Relaxed surfaces of GaV3O8 (Cm)

Miller indices refer to the conventional cell with roughly a = 12.1 Å, b = 3.8 Å, c = 6.5 Å, beta = 106.9°. A slab's termination, or an adsorbate's site, needn't be the most stable one. Unless it was free, the lattice is the bulk crystal's, which may come from another functional.

A (010) slab (4 Ga, 32 O and 12 V atoms, net moment 8 μB), relaxed in r2SCAN+U with the first 12 atoms held:
48
Lattice="6.4765 0 0 -3.0243 11.329 0 0 0 20.1442" pbc="T T F"
O 4.596 0.766 5.807
O 1.028 1.492 5.832
O 3.01 2.952 5.808
O -0.712 3.79 5.916
O 4.47 6.233 6.001
O 1.967 5.083 6.099
O 2.888 9.608 6.112
O -0.817 10.59 6.101
Ga 6.3 0.131 6.21
V 2.976 1.108 6.222
V 0.931 3.443 6.204
V 3.909 4.528 6.156
O 2.639 7.285 7.644
V -1.678 6.759 7.718
V 2.594 9.023 7.681
O -0.065 6.437 7.769
O -1.694 8.515 7.812
V -0.751 10.202 7.768
O 3.925 4.885 7.944
Ga 1.669 5.668 7.853
O 0.968 9.451 7.89
O 2.835 0.809 7.958
O 1.094 3.728 8.008
O -2.852 10.874 8.038
O 1.952 5.331 9.681
O 4.582 6.471 9.65
O 2.777 8.957 9.681
O -0.805 10.631 9.688
Ga -0.005 0.2 9.783
O 4.719 0.788 9.782
O 3.088 2.921 9.839
O -0.753 3.836 9.842
O 0.99 1.719 9.912
V 0.918 3.485 9.939
V 4.015 4.537 9.904
V 3.089 1.129 9.977
V 2.737 9.071 11.327
V -1.726 6.804 11.442
O -2.827 10.68 11.425
O 3.889 5.023 11.544
Ga 1.617 5.84 11.459
V -0.728 10.132 11.495
O 2.808 0.669 11.597
O 1.207 3.998 11.566
O 1.141 9.478 11.734
O -0.104 6.463 11.816
O 2.757 7.238 11.877
O -1.782 8.6 11.909

A (010) slab with O added as an adsorbate (4 Ga, 33 O and 12 V atoms, net moment 6 μB), relaxed in r2SCAN+U with the first 12 atoms held:
49
Lattice="6.4765 0 0 -3.0243 11.329 0 0 0 20.1442" pbc="T T F"
O 4.596 0.766 5.807
O 1.028 1.492 5.832
O 3.01 2.952 5.808
O -0.712 3.79 5.916
O 4.47 6.233 6.001
O 1.967 5.083 6.099
O 2.888 9.608 6.112
O -0.817 10.59 6.101
Ga 6.3 0.131 6.21
V 2.976 1.108 6.222
V 0.931 3.443 6.204
V 3.909 4.528 6.156
O 2.638 7.282 7.604
O -0.037 6.472 7.722
V 2.594 9.007 7.67
Ga 1.637 5.685 7.831
V -1.668 6.775 7.771
O -1.708 8.553 7.767
V -0.755 10.156 7.752
O 3.949 4.696 7.939
O 0.955 9.427 7.889
O 2.849 0.807 8.01
O 1.099 3.716 8.025
O -2.878 10.904 8.03
O 4.526 6.497 9.471
O 1.988 5.34 9.659
O 2.81 8.945 9.662
O -0.879 10.538 9.675
Ga 0.005 0.217 9.767
O 4.689 0.728 9.864
V 3.088 1.175 9.9
O 1.002 1.737 9.932
O 3.2 2.871 9.92
V 0.898 3.528 9.941
O -0.727 3.921 9.877
V 4.02 4.696 9.861
V 2.71 9.074 11.3
Ga 1.621 5.901 11.437
V -0.774 10.183 11.438
O -2.833 10.683 11.409
O 1.265 4.04 11.548
O 3.936 5.156 11.531
O 2.73 0.541 11.634
O 1.092 9.495 11.61
O -0.083 6.514 11.686
O 2.738 7.321 11.896
O -1.7 8.668 11.952
V -1.707 6.784 12.189
O -1.723 6.572 13.74

A (010) slab with O2H added as an adsorbate (4 Ga, 1 H, 34 O and 12 V atoms, net moment 7 μB), relaxed in r2SCAN+U with the first 12 atoms held:
51
Lattice="6.4765 0 0 -3.0243 11.329 0 0 0 20.1442" pbc="T T F"
O 4.596 0.766 5.807
O 1.028 1.492 5.832
O 3.01 2.952 5.808
O -0.712 3.79 5.916
O 4.47 6.233 6.001
O 1.967 5.083 6.099
O 2.888 9.608 6.112
O -0.817 10.59 6.101
Ga 6.3 0.131 6.21
V 2.976 1.108 6.222
V 0.931 3.443 6.204
V 3.909 4.528 6.156
O 2.647 7.291 7.745
V 2.584 9.052 7.731
V -0.779 10.166 7.738
Ga 1.654 5.68 7.846
O -0.084 6.397 7.798
V -1.699 6.743 7.781
O -1.678 8.491 7.812
O 3.944 4.827 7.939
O 0.933 9.421 7.856
O 2.867 0.764 7.997
O 1.082 3.647 8.001
O -2.785 10.929 7.964
O 1.985 5.21 9.625
O 2.831 9.363 9.623
O 4.545 6.443 9.679
O -0.857 10.566 9.713
O 3.122 2.807 9.816
O -0.772 3.782 9.825
Ga 3.444 11.29 9.806
O 4.704 0.704 9.875
V 3.103 1.093 9.877
O 0.932 1.615 9.914
V 0.874 3.372 9.9
V 4.01 4.538 9.853
Ga 1.766 5.694 11.422
V 2.563 9.031 11.402
O 1.214 3.884 11.524
O 3.802 4.935 11.504
O -0.001 6.383 11.523
V -0.838 10.292 11.503
V -1.613 6.789 11.586
O -2.759 10.649 11.58
O 2.763 0.595 11.662
O -1.574 8.509 11.692
O 0.978 9.513 11.716
O 2.73 7.231 11.768
O 4.698 6.393 13.372
H 4.908 4.605 13.869
O -0.955 5.356 13.852

A (010) slab with O2H added as an adsorbate (4 Ga, 1 H, 34 O and 12 V atoms, net moment 7 μB), relaxed in r2SCAN+U with the first 12 atoms held:
51
Lattice="6.4765 0 0 -3.0243 11.329 0 0 0 20.1442" pbc="T T F"
O 4.596 0.766 5.807
O 1.028 1.492 5.832
O 3.01 2.952 5.808
O -0.712 3.79 5.916
O 4.47 6.233 6.001
O 1.967 5.083 6.099
O 2.888 9.608 6.112
O -0.817 10.59 6.101
Ga 6.3 0.131 6.21
V 2.976 1.108 6.222
V 0.931 3.443 6.204
V 3.909 4.528 6.156
O 2.646 7.294 7.735
V 2.585 9.054 7.73
V -0.776 10.168 7.738
Ga 1.647 5.688 7.839
O -0.079 6.406 7.795
V -1.696 6.753 7.799
O -1.677 8.501 7.814
O 3.962 4.787 7.939
O 0.933 9.423 7.853
O 2.869 0.765 8
O 1.078 3.65 8.003
O -2.786 10.931 7.963
O 2.002 5.21 9.618
O 4.524 6.457 9.64
O 2.825 9.367 9.625
O -0.86 10.562 9.719
O 3.127 2.808 9.829
O -0.767 3.783 9.835
V 4.002 4.548 9.838
Ga 3.44 11.292 9.802
O 4.701 0.704 9.879
V 3.101 1.094 9.879
O 0.934 1.614 9.911
V 0.873 3.372 9.895
Ga 1.734 5.704 11.403
V 2.541 9.034 11.402
O 1.227 3.89 11.52
O 3.855 4.968 11.514
O -0.024 6.367 11.48
V -0.857 10.302 11.51
V -1.632 6.796 11.617
O -2.768 10.651 11.578
O 2.76 0.598 11.665
O 2.7 7.236 11.738
O -1.594 8.509 11.74
O 0.959 9.517 11.719
H 4.939 4.608 13.279
O -1.718 6.468 13.4
O -1.127 5.279 13.857

A (010) slab with O2H added as an adsorbate (4 Ga, 1 H, 34 O and 12 V atoms, net moment 5 μB), relaxed in r2SCAN+U with the first 12 atoms held:
51
Lattice="6.4765 0 0 -3.0243 11.329 0 0 0 20.1442" pbc="T T F"
O 4.596 0.766 5.807
O 1.028 1.492 5.832
O 3.01 2.952 5.808
O -0.712 3.79 5.916
O 4.47 6.233 6.001
O 1.967 5.083 6.099
O 2.888 9.608 6.112
O -0.817 10.59 6.101
Ga 6.3 0.131 6.21
V 2.976 1.108 6.222
V 0.931 3.443 6.204
V 3.909 4.528 6.156
O 2.638 7.275 7.647
V 2.577 9.019 7.673
Ga 1.617 5.682 7.833
O -0.066 6.469 7.763
V -1.69 6.776 7.8
O -1.711 8.529 7.819
V -0.772 10.189 7.765
O 3.998 4.754 7.943
O 0.94 9.433 7.879
O 2.86 0.79 7.979
O 1.064 3.715 8.008
O -2.855 10.877 8.015
O 2.02 5.27 9.621
O 4.54 6.481 9.592
O 2.758 9.034 9.654
O -0.907 10.652 9.692
Ga 0.1 0.117 9.806
O 4.769 0.675 9.827
O 3.185 2.867 9.838
V 4.033 4.557 9.796
V 3.161 1.11 9.921
O 0.974 1.723 9.921
V 0.923 3.469 9.932
O -0.732 3.873 9.899
V 2.66 9.07 11.306
Ga 1.848 5.766 11.43
O 1.288 3.953 11.548
O 3.831 5.095 11.509
O 0.053 6.377 11.465
O -2.8 10.612 11.529
O 2.808 0.675 11.579
V -1.554 6.763 11.64
O -1.557 8.493 11.643
V -0.748 10.212 11.556
O 1.087 9.538 11.684
O 2.707 7.365 11.85
H 4.797 4.661 13.306
O -1.643 6.539 13.436
O -1.153 5.276 13.853
